Relaxed point defects in TiSe3TeLi3Na (Pnma)

Each is one defect in a periodic cell, named by the atoms that it adds and removes. Nearby atoms may have rearranged, and its site needn't be the most stable one. Unless it was free, the lattice is the bulk crystal's, which may come from another functional.

One Se vacancy (Li24Na8Se23Te8Ti8, charge +2), loosely relaxed in r2SCAN+rVV10:
71
Lattice="0 8.693 -7.0482 0 8.693 7.0482 14.6208 0 0" pbc="T T T"
Li 11.929 8.66 -6.227
Se 2.286 8.836 -5.514
Se 9.615 8.847 -5.24
Te 6.119 10.866 -5.18
Se 5.935 6.514 -5.088
Li 8.594 6.496 -4.684
Ti 8.648 10.869 -4.456
Li 4.563 8.677 -4.425
Na 14.46 8.608 -3.629
Na 0.03 4.438 -3.51
Ti 6.065 6.554 -2.69
Li 10.025 8.623 -2.721
Li 10.026 13.114 -2.721
Li 10.004 4.262 -2.626
Li 6.105 10.865 -2.377
Se 8.781 10.869 -2.042
Te 8.536 6.488 -1.854
Se 5.031 8.513 -1.857
Se 5.035 13.218 -1.859
Se 4.934 4.635 -1.786
Se 12.346 4.557 -1.715
Te 1.262 6.703 -1.695
Te 1.263 15.03 -1.701
Se 1.2 2.174 -1.571
Se 12.28 8.574 -1.555
Se 12.281 13.16 -1.557
Li 13.268 2.175 -1.139
Li 2.497 4.278 -1.063
Ti 13.361 6.556 -0.907
Li 11.276 10.867 -0.93
Ti 13.361 15.18 -0.911
Li 4.038 6.792 -0.227
Li 4.032 14.932 -0.23
Na 7.386 8.721 -0.055
Na 7.391 13.013 -0.054
Na 7.315 0.048 -0.024
Na 7.315 4.301 -0.026
Ti 1.248 2.175 0.828
Li 11.931 4.381 0.824
Li 11.992 8.541 1.044
Li 11.992 13.196 1.043
Li 1.2 6.513 1.08
Ti 1.35 10.871 1.061
Li 1.198 15.224 1.076
Se 2.286 4.206 1.535
Se 13.33 6.466 1.483
Se 13.329 15.273 1.481
Se 2.341 8.838 1.605
Te 13.49 10.869 1.635
Se 2.342 12.902 1.604
Te 13.388 2.172 1.69
Se 9.616 4.198 1.808
Se 9.629 8.892 1.836
Te 6.059 10.869 1.79
Se 9.631 12.847 1.839
Se 5.935 6.526 1.96
Li 8.595 6.548 2.362
Li 4.564 4.363 2.622
Ti 8.554 10.869 2.614
Li 4.628 8.671 2.676
Li 4.626 13.064 2.677
Na 14.461 4.432 3.418
Na 0.028 8.609 3.535
Ti 6.062 6.485 4.358
Li 10.003 8.781 4.421
Li 5.96 10.867 4.632
Se 8.541 10.869 4.994
Te 8.532 6.557 5.194
Se 4.935 8.403 5.263
Se 12.345 8.488 5.33
Li 2.499 8.764 5.985

One Se vacancy (Li24Na8Se23Te8Ti8, charge +3, atomic moments summing to 0.5 μB), loosely relaxed in r2SCAN+rVV10:
71
Lattice="0 8.693 -7.0482 0 8.693 7.0482 14.6208 0 0" pbc="T T T"
Li 11.91 8.649 -6.229
Se 2.274 8.848 -5.495
Se 9.611 8.847 -5.244
Te 6.11 10.864 -5.201
Se 5.935 6.52 -5.101
Li 8.598 6.489 -4.707
Ti 8.638 10.867 -4.461
Li 4.557 8.68 -4.42
Na 14.441 8.621 -3.63
Na 0.046 4.399 -3.538
Li 10.013 4.256 -2.662
Ti 6.061 6.56 -2.705
Li 10.04 8.648 -2.736
Li 10.038 13.096 -2.738
Li 6.081 10.875 -2.386
Se 8.755 10.87 -2.044
Te 8.548 6.489 -1.869
Se 5.008 8.507 -1.859
Se 5.008 13.232 -1.857
Se 4.939 4.638 -1.793
Se 12.365 4.601 -1.728
Te 1.271 6.691 -1.695
Te 1.267 15.046 -1.702
Se 1.167 2.179 -1.56
Se 12.283 8.605 -1.505
Se 12.29 13.137 -1.524
Li 13.232 2.176 -1.118
Li 2.547 4.229 -1.015
Ti 13.353 6.585 -0.878
Ti 13.35 15.166 -0.892
Li 11.12 10.88 -0.751
Li 4.113 6.761 -0.191
Li 4.096 14.975 -0.205
Na 7.373 8.718 -0.059
Na 7.372 13.007 -0.065
Na 7.319 4.307 -0.043
Ti 1.215 2.174 0.846
Li 11.914 4.397 0.823
Ti 1.388 10.869 0.992
Li 1.219 6.49 1.104
Li 11.99 8.526 1.088
Li 11.998 13.21 1.067
Li 1.211 15.239 1.088
Se 13.343 6.462 1.505
Se 13.337 15.276 1.499
Se 2.276 4.188 1.561
Se 2.359 8.833 1.56
Te 13.519 10.866 1.578
Se 2.359 12.898 1.579
Te 13.352 2.179 1.696
Se 9.607 4.19 1.793
Se 9.63 8.889 1.815
Te 6.048 10.869 1.779
Se 9.637 12.832 1.802
Se 5.934 6.519 1.949
Li 8.592 6.539 2.348
Li 4.563 4.361 2.631
Ti 8.552 10.864 2.598
Li 4.63 8.664 2.674
Li 4.636 13.071 2.674
Na 14.446 4.416 3.425
Na 0.041 8.647 3.524
Ti 6.059 6.484 4.348
Li 10.006 8.774 4.398
Li 5.968 10.865 4.619
Se 8.554 10.874 4.978
Te 8.54 6.541 5.179
Se 4.935 8.408 5.252
Se 12.352 8.466 5.324
Li 2.54 8.809 6.022
Na 7.334 8.733 6.991

One Se vacancy (Li24Na8Se23Te8Ti8, charge +1, atomic moments summing to 0.8 μB), loosely relaxed in r2SCAN+rVV10:
71
Lattice="0 8.693 -7.0482 0 8.693 7.0482 14.6208 0 0" pbc="T T T"
Li 11.942 8.667 -6.136
Se 2.297 8.865 -5.362
Te 6.123 10.867 -5.283
Se 9.62 8.837 -5.233
Te 13.383 10.87 -5.231
Se 6.07 6.513 -5.029
Li 8.63 6.503 -4.62
Li 4.673 8.634 -4.49
Ti 8.629 10.869 -4.488
Na 14.47 8.541 -3.621
Na 14.608 4.323 -3.484
Li 9.953 8.681 -2.696
Li 9.954 13.057 -2.696
Li 9.993 4.254 -2.622
Ti 6.071 6.519 -2.647
Li 6.137 10.869 -2.495
Se 8.72 10.87 -2.093
Se 5.004 4.53 -1.888
Se 5.103 8.582 -1.933
Se 5.104 13.156 -1.932
Te 8.561 6.489 -1.81
Te 1.226 6.555 -1.734
Te 1.221 15.181 -1.739
Se 12.328 4.479 -1.64
Se 12.247 8.448 -1.641
Se 12.248 13.288 -1.642
Se 1.249 2.173 -1.443
Li 13.317 2.175 -0.996
Li 12.248 10.868 -1.016
Li 2.675 4.278 -0.905
Ti 13.349 6.487 -0.891
Ti 13.35 15.251 -0.894
Li 3.019 8.333 -0.692
Li 3.012 13.399 -0.699
Na 7.316 4.338 -0.04
Na 7.368 8.695 -0.032
Na 7.369 13.04 -0.03
Ti 1.254 2.173 0.947
Li 11.942 4.377 0.911
Li 11.945 8.542 0.977
Li 11.948 13.194 0.976
Li 1.269 6.466 1.09
Li 1.27 15.27 1.085
Ti 1.352 10.867 1.266
Se 13.342 6.492 1.49
Se 13.344 15.246 1.488
Te 13.362 10.866 1.621
Se 2.295 4.175 1.689
Se 2.351 8.74 1.698
Te 6.073 10.864 1.719
Se 2.351 12.996 1.693
Se 9.62 4.207 1.815
Se 9.627 8.867 1.855
Se 9.63 12.869 1.855
Se 6.069 6.525 2.023
Li 8.63 6.539 2.428
Li 4.671 4.406 2.56
Li 4.701 8.628 2.608
Ti 8.57 10.868 2.589
Li 4.7 13.105 2.605
Na 14.467 4.503 3.426
Na 14.605 8.717 3.567
Ti 6.077 6.525 4.404
Li 9.989 8.788 4.425
Li 5.986 10.867 4.544
Se 8.551 10.869 4.968
Te 8.555 6.553 5.237
Se 5.005 8.51 5.162
Se 12.325 8.567 5.409
Li 2.675 8.763 6.141
Na 7.317 8.703 7.007

One Te vacancy (Li24Na8Se24Te7Ti8, charge +2), loosely relaxed in r2SCAN+rVV10:
71
Lattice="0 8.693 -7.0482 0 8.693 7.0482 14.6208 0 0" pbc="T T T"
Na 7.317 8.725 -6.991
Li 11.55 8.281 -6.345
Se 2.172 8.957 -5.453
Te 6.044 10.868 -5.202
Se 9.593 8.861 -5.042
Se 6.044 6.524 -4.948
Li 8.604 6.498 -4.517
Li 4.646 8.616 -4.391
Ti 8.531 10.867 -4.331
Na 0.009 4.593 -3.69
Na 14.6 8.711 -3.426
Na 14.613 13.026 -3.422
Li 9.974 4.309 -2.624
Ti 6.058 6.507 -2.566
Li 9.95 8.754 -2.478
Li 9.953 12.979 -2.478
Li 5.981 10.867 -2.381
Se 8.55 10.868 -1.959
Se 5.056 4.472 -1.85
Te 1.306 6.549 -1.763
Se 5.005 8.511 -1.842
Se 5.004 13.22 -1.843
Te 1.308 15.187 -1.757
Se 1.349 2.17 -1.655
Se 12.376 4.514 -1.679
Te 8.553 6.496 -1.712
Te 8.549 15.236 -1.718
Se 12.351 8.516 -1.58
Se 12.356 13.215 -1.583
Se 1.155 10.867 -1.445
Li 2.738 4.318 -1.019
Ti 13.44 6.508 -0.915
Li 2.702 8.825 -0.926
Li 13.229 10.866 -0.89
Li 2.703 12.909 -0.922
Ti 13.44 15.224 -0.914
Na 7.318 4.315 0.06
Na 7.305 8.66 0.051
Na 7.305 13.073 0.051
Ti 1.257 2.171 0.648
Li 11.558 4.753 0.707
Li 1.386 6.55 1.01
Li 11.977 8.577 1.005
Ti 1.268 10.866 0.953
Li 11.979 13.153 1.003
Li 1.384 15.184 1.014
Se 13.412 6.398 1.478
Se 13.409 15.338 1.477
Se 2.172 4.082 1.59
Se 2.348 8.867 1.639
Se 2.344 12.866 1.643
Te 6.13 10.868 1.794
Se 9.645 8.84 1.879
Te 13.393 10.864 1.919
Se 9.647 12.897 1.88
Se 9.596 4.179 2.006
Se 6.045 6.512 2.099
Li 8.606 6.542 2.527
Li 4.698 8.654 2.631
Ti 8.632 10.868 2.608
Li 4.695 13.079 2.634
Li 4.643 4.423 2.655
Na 0.019 8.449 3.361
Li 9.972 8.731 4.423
Ti 6.058 6.529 4.48
Li 6.084 10.866 4.581
Li 13.192 10.865 4.887
Se 8.651 10.868 4.99
Se 5.058 8.564 5.195
Se 12.375 8.523 5.366
Li 2.744 8.719 6.036

One Te vacancy (Li24Na8Se24Te7Ti8, charge +1, atomic moments summing to 0.7 μB), loosely relaxed in r2SCAN+rVV10:
71
Lattice="0 8.693 -7.0482 0 8.693 7.0482 14.6208 0 0" pbc="T T T"
Na 7.309 8.686 -6.996
Li 11.689 8.384 -6.302
Se 2.271 8.779 -5.373
Te 6.082 10.868 -5.22
Se 9.622 8.859 -5.079
Se 6.066 6.521 -4.957
Li 8.622 6.507 -4.524
Li 4.633 8.615 -4.41
Ti 8.562 10.866 -4.363
Na 0.045 4.488 -3.614
Na 14.615 8.726 -3.532
Na 14.619 13.003 -3.53
Li 9.954 4.303 -2.615
Ti 6.053 6.514 -2.575
Li 9.959 8.756 -2.507
Li 9.962 12.978 -2.508
Li 5.996 10.866 -2.411
Se 8.561 10.868 -1.988
Se 5.022 4.496 -1.852
Te 1.26 6.566 -1.775
Se 5.013 8.524 -1.846
Se 5.012 13.206 -1.846
Te 1.258 15.168 -1.773
Se 12.325 4.547 -1.703
Te 8.55 6.514 -1.722
Te 8.555 15.22 -1.72
Se 12.346 8.57 -1.647
Se 12.349 13.16 -1.647
Se 1.225 2.171 -1.544
Se 1.19 10.865 -1.456
Li 2.672 4.321 -0.985
Ti 13.395 6.545 -0.948
Li 2.689 8.806 -0.934
Li 13.281 10.864 -0.926
Li 2.688 12.928 -0.932
Ti 13.394 15.188 -0.947
Na 7.31 4.354 0.052
Na 7.294 8.67 0.057
Na 7.295 13.062 0.057
Li 11.693 4.654 0.748
Ti 1.529 2.173 0.815
Li 11.959 8.628 0.946
Ti 1.265 10.865 0.938
Li 11.961 13.103 0.947
Li 1.338 6.557 1.014
Li 1.336 15.178 1.017
Se 13.364 6.474 1.443
Se 13.362 15.261 1.444
Se 2.338 8.869 1.633
Se 2.335 12.863 1.635
Se 2.27 4.262 1.671
Te 6.093 10.867 1.798
Se 9.628 8.846 1.881
Te 13.397 10.865 1.881
Se 9.63 12.889 1.882
Se 9.624 4.18 1.969
Se 6.066 6.515 2.088
Li 8.622 6.532 2.524
Li 4.631 4.425 2.637
Li 4.672 8.632 2.628
Ti 8.595 10.868 2.615
Li 4.669 13.1 2.63
Na 0.048 8.553 3.435
Li 9.953 8.739 4.432
Ti 6.053 6.523 4.471
Li 6.038 10.867 4.595
Se 8.61 10.869 5.002
Se 5.022 8.544 5.195
Li 13.271 10.865 5.234
Se 12.323 8.492 5.345
Li 2.675 8.717 6.067

One Na vacancy (Li24Na7Se24Te8Ti8, charge -1), loosely relaxed in r2SCAN+rVV10:
71
Lattice="0 8.693 -7.0482 0 8.693 7.0482 14.6208 0 0" pbc="T T T"
Li 12.011 8.597 -6.047
Se 2.394 8.883 -5.447
Se 9.611 8.856 -5.174
Te 13.468 10.767 -5.192
Se 6.067 6.511 -4.998
Li 8.633 6.519 -4.568
Li 4.654 8.62 -4.459
Ti 8.575 10.871 -4.446
Na 14.531 4.332 -3.508
Li 9.998 4.275 -2.586
Ti 6.037 6.518 -2.611
Li 9.966 8.765 -2.596
Li 10.004 12.961 -2.615
Li 5.984 10.869 -2.49
Se 8.55 10.877 -2.06
Se 4.977 4.523 -1.871
Te 1.133 6.617 -1.859
Se 5.006 8.534 -1.881
Se 5.006 13.212 -1.891
Te 8.538 6.516 -1.771
Se 12.345 13.136 -1.724
Te 1.207 15.24 -1.687
Se 12.295 4.46 -1.593
Se 12.226 8.499 -1.608
Se 1.235 2.178 -1.475
Se 1.378 10.981 -1.442
Li 13.429 10.745 -1.205
Li 2.549 4.364 -0.996
Li 2.601 8.782 -1.007
Li 13.325 2.155 -0.949
Ti 13.326 6.528 -0.942
Ti 13.311 15.168 -0.921
Li 2.692 13.088 -0.815
Na 7.311 4.349 -0.005
Na 7.311 8.701 -0.003
Na 7.312 13.041 -0.006
Li 11.925 12.986 0.812
Ti 1.299 2.164 0.929
Li 1.298 6.534 0.94
Li 11.95 8.595 0.929
Ti 1.301 10.908 0.919
Li 12.067 4.33 0.984
Li 1.192 15.328 1.198
Se 13.239 15.093 1.436
Se 13.385 6.515 1.464
Se 2.323 4.235 1.588
Se 2.321 8.856 1.603
Te 13.413 10.833 1.681
Se 2.272 12.938 1.721
Te 6.079 2.181 1.761
Te 6.06 10.877 1.77
Se 9.641 4.174 1.865
Se 9.603 8.861 1.898
Se 9.609 12.868 1.886
Se 6.077 6.514 2.036
Li 8.646 6.504 2.467
Li 4.618 4.42 2.579
Li 4.629 8.613 2.57
Ti 8.555 10.867 2.62
Li 4.613 13.12 2.609
Na 0.078 4.357 3.5
Na 14.619 8.696 3.522
Ti 6.058 6.519 4.418
Li 9.988 8.775 4.471
Li 5.97 10.884 4.575
Se 8.54 10.875 5.003
Se 5.013 8.527 5.143
Te 8.56 6.512 5.272
Se 12.297 8.526 5.439
Li 2.666 8.791 6.114
Na 7.31 8.688 7.043

One Li vacancy (Li23Na8Se24Te8Ti8, charge -1), loosely relaxed in r2SCAN+rVV10:
71
Lattice="0 8.693 -7.0482 0 8.693 7.0482 14.6208 0 0" pbc="T T T"
Li 11.963 8.643 -6.109
Se 2.297 8.842 -5.386
Te 6.06 10.866 -5.28
Se 9.601 8.862 -5.167
Se 6.067 6.514 -5.005
Li 8.641 6.507 -4.579
Li 4.627 8.614 -4.452
Ti 8.558 10.868 -4.434
Na 14.618 8.835 -3.367
Na 0.001 12.894 -3.364
Li 10.01 4.268 -2.612
Ti 6.056 6.508 -2.621
Li 9.987 8.77 -2.594
Li 9.989 12.967 -2.599
Li 5.975 10.866 -2.475
Se 8.543 10.87 -2.053
Se 5.006 4.501 -1.889
Se 5.02 8.516 -1.887
Se 5.018 13.216 -1.889
Te 1.23 6.514 -1.761
Te 8.549 6.507 -1.781
Se 12.271 8.41 -1.672
Se 12.274 13.325 -1.679
Se 12.307 4.436 -1.624
Se 1.303 2.172 -1.457
Se 1.374 10.864 -1.495
Li 13.358 2.173 -1.052
Li 2.655 4.306 -0.91
Ti 13.332 6.475 -0.916
Li 2.674 8.751 -0.919
Li 2.673 12.983 -0.918
Ti 13.329 15.261 -0.921
Na 7.31 4.345 -0.008
Na 7.31 8.687 -0.007
Na 7.309 13.049 -0.01
Li 12.013 13.047 0.845
Ti 1.282 2.171 0.926
Li 11.965 4.398 0.942
Li 12.011 8.681 0.853
Ti 1.256 10.873 0.86
Li 1.271 6.523 1.055
Li 1.269 15.209 1.053
Se 13.335 6.511 1.471
Se 13.333 15.223 1.465
Se 2.298 8.842 1.629
Se 2.297 12.893 1.631
Te 13.4 2.173 1.749
Se 2.296 4.194 1.663
Te 13.417 10.863 1.73
Te 6.076 10.869 1.758
Se 9.601 4.18 1.88
Se 9.629 8.867 1.863
Se 9.632 12.868 1.863
Se 6.065 6.524 2.043
Li 8.639 6.533 2.467
Li 4.626 4.425 2.596
Li 4.612 8.628 2.581
Ti 8.578 10.868 2.597
Li 4.61 13.108 2.581
Na 14.604 8.689 3.504
Na 14.601 13.042 3.498
Ti 6.054 6.531 4.428
Li 10.009 8.774 4.436
Li 5.998 10.867 4.554
Se 8.559 10.868 4.981
Se 5.007 8.539 5.16
Te 1.227 6.527 5.288
Te 8.551 6.534 5.265
Se 12.305 8.604 5.423
Li 2.656 8.733 6.138
Na 7.31 8.693 7.041

One Ti vacancy (Li24Na8Se24Te8Ti7, charge -4), relaxed in r2SCAN+rVV10:
71
Lattice="0 8.693 -7.0482 0 8.693 7.0482 14.6208 0 0" pbc="T T T"
Li 11.972 8.732 -6.012
Se 2.472 8.375 -5.269
Te 6.003 10.866 -5.253
Se 9.474 8.809 -5.247
Se 6.155 6.452 -4.974
Te 13.007 10.865 -4.8
Li 8.667 6.48 -4.515
Ti 8.527 10.867 -4.492
Li 4.628 8.531 -4.415
Na 0.178 8.706 -3.794
Li 10.012 8.784 -2.713
Li 10.017 12.948 -2.716
Ti 6.095 6.494 -2.594
Li 10.06 4.214 -2.473
Li 5.99 10.865 -2.478
Se 8.572 10.869 -2.093
Se 4.945 4.561 -1.863
Te 1.15 6.447 -1.796
Se 5.101 8.525 -1.83
Se 5.1 13.204 -1.829
Te 8.604 6.5 -1.728
Se 12.233 8.405 -1.696
Se 1.327 10.867 -1.711
Li 13.278 10.866 -1.732
Se 12.236 13.33 -1.697
Te 8.605 15.231 -1.726
Se 12.366 4.306 -1.524
Li 2.619 8.694 -1.171
Li 2.618 13.043 -1.169
Ti 13.306 6.42 -0.925
Ti 13.308 15.317 -0.925
Li 2.41 4.015 -0.549
Li 14.041 2.173 -0.364
Na 7.365 8.69 0.039
Na 7.366 13.039 0.035
Na 7.139 4.436 0.064
Na 7.138 17.295 0.064
Ti 1.247 10.868 0.669
Li 11.964 8.613 0.824
Li 11.966 13.12 0.823
Li 11.975 4.311 1.04
Li 1.278 6.59 1.004
Li 1.278 15.149 1.007
Se 2.328 8.899 1.415
Se 2.325 12.838 1.417
Se 13.289 6.545 1.465
Te 13.36 10.866 1.477
Se 13.285 15.194 1.465
Se 9.476 4.231 1.799
Se 2.473 4.675 1.781
Te 6.049 10.868 1.814
Se 9.646 8.881 1.958
Se 9.648 12.849 1.957
Se 6.156 6.584 2.076
Li 8.667 6.557 2.536
Li 4.628 4.507 2.634
Li 4.497 8.533 2.614
Li 4.497 13.197 2.615
Ti 8.543 10.866 2.688
Na 0.177 4.339 3.256
Na 0.119 8.999 3.605
Na 0.116 12.734 3.606
Ti 6.093 6.543 4.456
Li 10.059 8.823 4.576
Li 5.856 10.866 4.626
Se 8.478 10.866 5.067
Se 4.946 8.477 5.185
Se 1.432 10.866 5.238
Te 1.148 6.596 5.253
Se 12.366 8.735 5.521
Li 2.412 9.024 6.496

One Ti vacancy (Li24Na8Se24Te8Ti7, charge -3, atomic moments summing to 0.6 μB), loosely relaxed in r2SCAN+rVV10:
71
Lattice="0 8.693 -7.0482 0 8.693 7.0482 14.6208 0 0" pbc="T T T"
Na 7.196 8.639 -6.993
Li 12.016 8.735 -6.03
Se 2.358 8.474 -5.292
Te 6.017 10.867 -5.255
Se 9.538 8.842 -5.207
Se 6.107 6.478 -4.976
Te 13.18 10.863 -4.853
Li 8.649 6.494 -4.534
Ti 8.531 10.867 -4.456
Li 4.569 8.576 -4.428
Na 0.109 8.613 -3.687
Li 9.974 8.756 -2.654
Li 9.977 12.975 -2.653
Ti 6.07 6.505 -2.592
Li 10.072 4.219 -2.493
Li 5.983 10.864 -2.47
Se 8.562 10.867 -2.069
Se 4.956 4.561 -1.856
Te 1.157 6.436 -1.776
Se 5.067 8.526 -1.842
Se 5.068 13.201 -1.843
Te 8.578 6.49 -1.742
Se 12.252 8.409 -1.732
Se 1.322 10.867 -1.67
Se 12.255 13.325 -1.734
Te 8.581 15.239 -1.734
Li 13.302 10.866 -1.602
Se 12.391 4.31 -1.535
Li 2.611 8.695 -1.127
Li 2.612 13.04 -1.127
Ti 13.312 6.425 -0.94
Ti 13.312 15.31 -0.941
Li 2.507 4.079 -0.641
Li 14.039 2.173 -0.504
Na 7.338 8.692 0.036
Na 7.335 13.042 0.036
Na 7.199 4.4 0.054
Ti 1.26 10.868 0.711
Li 11.945 8.632 0.8
Li 11.946 13.1 0.799
Li 12.019 4.307 1.022
Li 1.242 6.585 1.014
Li 1.234 15.153 1.02
Se 13.272 6.558 1.44
Se 2.323 8.885 1.445
Se 2.319 12.854 1.447
Se 13.265 15.18 1.44
Te 13.371 10.867 1.483
Se 9.54 4.198 1.842
Se 2.362 4.583 1.767
Te 6.05 10.87 1.816
Se 9.635 8.877 1.947
Se 9.634 12.854 1.946
Se 6.113 6.558 2.071
Li 8.651 6.544 2.519
Li 4.571 4.466 2.618
Li 4.525 8.578 2.619
Li 4.523 13.15 2.621
Ti 8.547 10.865 2.682
Na 0.112 4.425 3.359
Na 0.133 8.996 3.599
Na 0.125 12.737 3.599
Ti 6.07 6.531 4.456
Li 10.071 8.818 4.556
Li 5.872 10.866 4.624
Se 8.495 10.867 5.06
Se 4.958 8.477 5.192
Se 1.512 10.869 5.212
Te 1.16 6.606 5.279
Se 12.392 8.732 5.509
Li 2.513 8.962 6.393

One interstitial Se atom (Li24Na8Se25Te8Ti8, charge -2), relaxed in r2SCAN+rVV10:
73
Lattice="0 8.693 -7.0482 0 8.693 7.0482 14.6208 0 0" pbc="T T T"
Li 11.648 8.785 -6.29
Se 2.353 8.852 -5.367
Te 6.308 10.867 -5.273
Te 13.429 10.862 -5.204
Se 6.05 6.523 -4.961
Se 9.629 8.485 -4.861
Ti 8.983 10.866 -4.707
Li 4.751 8.705 -4.467
Li 8.565 6.324 -4.438
Na 0.073 4.346 -3.491
Na 14.568 8.615 -3.546
Ti 6.021 6.515 -2.575
Li 9.987 8.68 -2.455
Li 6.285 10.867 -2.549
Li 9.991 13.054 -2.458
Li 9.914 3.973 -2.282
Se 8.789 10.868 -2.142
Se 4.913 4.517 -1.901
Se 5.071 8.595 -1.888
Se 5.073 13.139 -1.886
Se 12.385 4.608 -1.778
Te 8.512 6.416 -1.685
Te 1.303 6.546 -1.73
Te 1.304 15.183 -1.73
Se 12.352 8.55 -1.55
Se 1.282 10.862 -1.451
Se 12.356 13.177 -1.549
Se 1.19 2.169 -1.435
Li 13.333 10.862 -1.009
Li 13.018 2.17 -0.948
Li 2.629 4.254 -0.89
Ti 13.409 6.529 -0.87
Li 2.738 8.777 -0.918
Li 2.738 12.95 -0.919
Ti 13.41 15.2 -0.872
Na 7.519 8.819 -0.146
Na 7.523 12.915 -0.147
Na 7.482 0.101 0.035
Se 10.196 2.17 -0.017
Na 7.484 4.25 0.038
Li 11.651 4.247 0.757
Ti 1.288 10.862 0.929
Ti 1.268 2.169 0.96
Li 11.976 8.573 1.021
Li 11.979 13.154 1.021
Li 1.333 6.501 1.07
Li 1.333 15.228 1.069
Se 13.396 6.459 1.509
Te 5.939 10.866 1.514
Se 13.396 15.272 1.507
Se 2.351 4.181 1.682
Se 2.326 8.84 1.655
Se 2.322 12.886 1.655
Te 13.419 10.863 1.793
Se 9.649 8.892 1.966
Se 9.651 12.843 1.965
Se 6.055 6.51 2.086
Se 9.634 4.553 2.184
Li 4.683 8.59 2.542
Ti 8.429 10.868 2.505
Li 4.676 13.14 2.545
Li 4.749 4.335 2.583
Li 8.569 6.714 2.61
Na 14.568 4.422 3.502
Na 0.074 8.691 3.556
Li 5.598 10.868 4.325
Ti 6.027 6.523 4.472
Li 9.915 9.075 4.775
Se 8.001 10.872 4.78
Se 4.919 8.522 5.143
Se 12.384 8.427 5.27
Te 8.519 6.627 5.363
Li 2.634 8.781 6.157

One interstitial Se atom (Li24Na8Se25Te8Ti8, charge -1, atomic moments summing to 0.7 μB), loosely relaxed in r2SCAN+rVV10:
73
Lattice="0 8.693 -7.0482 0 8.693 7.0482 14.6208 0 0" pbc="T T T"
Li 11.846 8.582 -6.132
Se 2.338 8.812 -5.373
Te 13.442 10.805 -5.211
Se 5.954 6.545 -5.025
Se 9.682 8.545 -4.681
Li 8.458 6.367 -4.646
Ti 8.798 10.939 -4.587
Li 4.709 8.739 -4.486
Na 0.005 8.601 -3.502
Na 0.018 13.022 -3.509
Li 10.014 4.361 -2.743
Ti 6.006 6.566 -2.634
Li 6.141 10.917 -2.536
Li 9.968 13.093 -2.498
Li 10.033 8.877 -2.235
Se 8.654 10.951 -2.071
Se 4.981 4.545 -1.885
Se 5.021 8.611 -1.912
Se 5.022 13.237 -1.892
Te 8.511 6.54 -1.832
Te 1.251 6.455 -1.706
Te 1.297 15.172 -1.735
Se 12.307 4.449 -1.648
Se 12.363 13.165 -1.616
Se 12.393 8.467 -1.535
Se 1.231 2.133 -1.426
Se 1.274 10.822 -1.449
Li 13.239 2.098 -0.961
Li 13.328 10.83 -1.024
Li 2.685 4.215 -0.892
Ti 13.381 6.425 -0.85
Li 2.697 8.713 -0.919
Li 2.708 12.923 -0.906
Ti 13.413 15.176 -0.903
Na 7.368 12.983 -0.16
Na 7.364 8.769 -0.091
Na 7.415 4.383 0
Na 7.428 0.13 0.056
Se 9.989 1.697 0.318
Li 11.769 4.215 0.903
Ti 1.273 10.82 0.932
Li 12.023 13.092 0.935
Ti 1.282 2.13 0.964
Li 11.999 8.518 1.025
Li 1.33 6.452 1.089
Li 1.348 15.183 1.063
Se 13.386 6.387 1.52
Se 13.409 15.198 1.482
Te 6.015 10.906 1.644
Se 2.351 4.136 1.681
Se 2.314 8.805 1.651
Se 2.297 12.837 1.663
Se 9.643 12.933 1.723
Te 6.193 2.253 1.763
Te 13.397 10.817 1.778
Se 9.643 8.902 1.868
Se 9.584 4.534 2.073
Se 6.035 6.598 2.093
Ti 8.544 10.943 2.432
Li 4.707 4.438 2.595
Li 8.557 6.729 2.581
Li 4.647 8.688 2.62
Li 4.63 13.127 2.591
Na 0.062 8.66 3.549
Na 0.002 12.988 3.555
Ti 6.029 6.595 4.476
Li 5.91 10.937 4.464
Li 9.949 8.961 4.551
Se 8.407 11.087 4.753
Se 5.005 8.621 5.191
Te 8.512 6.655 5.346
Se 12.373 8.439 5.333
Li 2.678 8.744 6.155

One interstitial Te atom (Li24Na8Se24Te9Ti8, charge -2), loosely relaxed in r2SCAN+rVV10:
73
Lattice="0 8.693 -7.0482 0 8.693 7.0482 14.6208 0 0" pbc="T T T"
Li 11.746 8.636 -6.22
Se 2.352 8.856 -5.407
Te 6.26 10.87 -5.232
Te 13.454 10.863 -5.236
Se 6.043 6.521 -4.981
Se 9.652 8.513 -4.79
Ti 8.924 10.868 -4.585
Li 8.562 6.34 -4.457
Li 4.729 8.691 -4.477
Na 14.607 8.628 -3.565
Na 0.059 4.373 -3.522
Ti 6.013 6.498 -2.595
Li 6.224 10.868 -2.498
Li 9.908 4.045 -2.444
Li 9.957 8.698 -2.367
Li 9.961 13.038 -2.374
Se 8.722 10.87 -2.042
Se 4.909 4.502 -1.926
Se 5.041 8.562 -1.903
Se 5.04 13.173 -1.904
Se 12.396 4.646 -1.789
Te 1.309 6.553 -1.754
Te 1.308 15.182 -1.753
Te 8.489 6.404 -1.697
Se 12.365 8.563 -1.585
Se 12.368 13.167 -1.586
Se 1.185 2.171 -1.463
Se 1.276 10.864 -1.462
Li 13.126 2.172 -0.995
Li 13.331 10.864 -1.027
Li 2.619 4.253 -0.93
Ti 13.422 6.548 -0.908
Li 2.721 8.781 -0.929
Li 2.719 12.951 -0.929
Ti 13.424 15.182 -0.908
Te 10.19 2.17 -0.093
Na 7.423 8.748 -0.117
Na 7.424 12.99 -0.121
Na 7.482 4.224 0.038
Na 7.479 0.113 0.054
Li 11.749 4.399 0.826
Ti 1.261 2.171 0.937
Ti 1.272 10.865 0.915
Li 1.343 6.5 1.041
Li 11.969 8.584 0.983
Li 11.973 13.147 0.982
Li 1.342 15.232 1.041
Se 13.407 6.479 1.478
Te 5.912 10.871 1.484
Se 13.407 15.255 1.478
Se 2.35 4.18 1.641
Se 2.308 8.846 1.636
Se 2.306 12.885 1.636
Te 13.411 10.863 1.773
Se 9.626 8.876 1.896
Se 9.629 12.861 1.894
Se 6.044 6.518 2.063
Se 9.653 4.527 2.251
Ti 8.42 10.87 2.421
Li 4.66 8.6 2.526
Li 4.656 13.138 2.528
Li 4.728 4.353 2.571
Li 8.561 6.7 2.59
Na 14.608 4.409 3.481
Na 0.061 8.665 3.527
Li 5.582 10.87 4.279
Ti 6.016 6.544 4.452
Li 9.907 8.999 4.609
Se 7.997 10.872 4.674
Se 4.914 8.542 5.122
Se 12.395 8.394 5.258
Te 8.502 6.638 5.352
Li 2.622 8.785 6.119
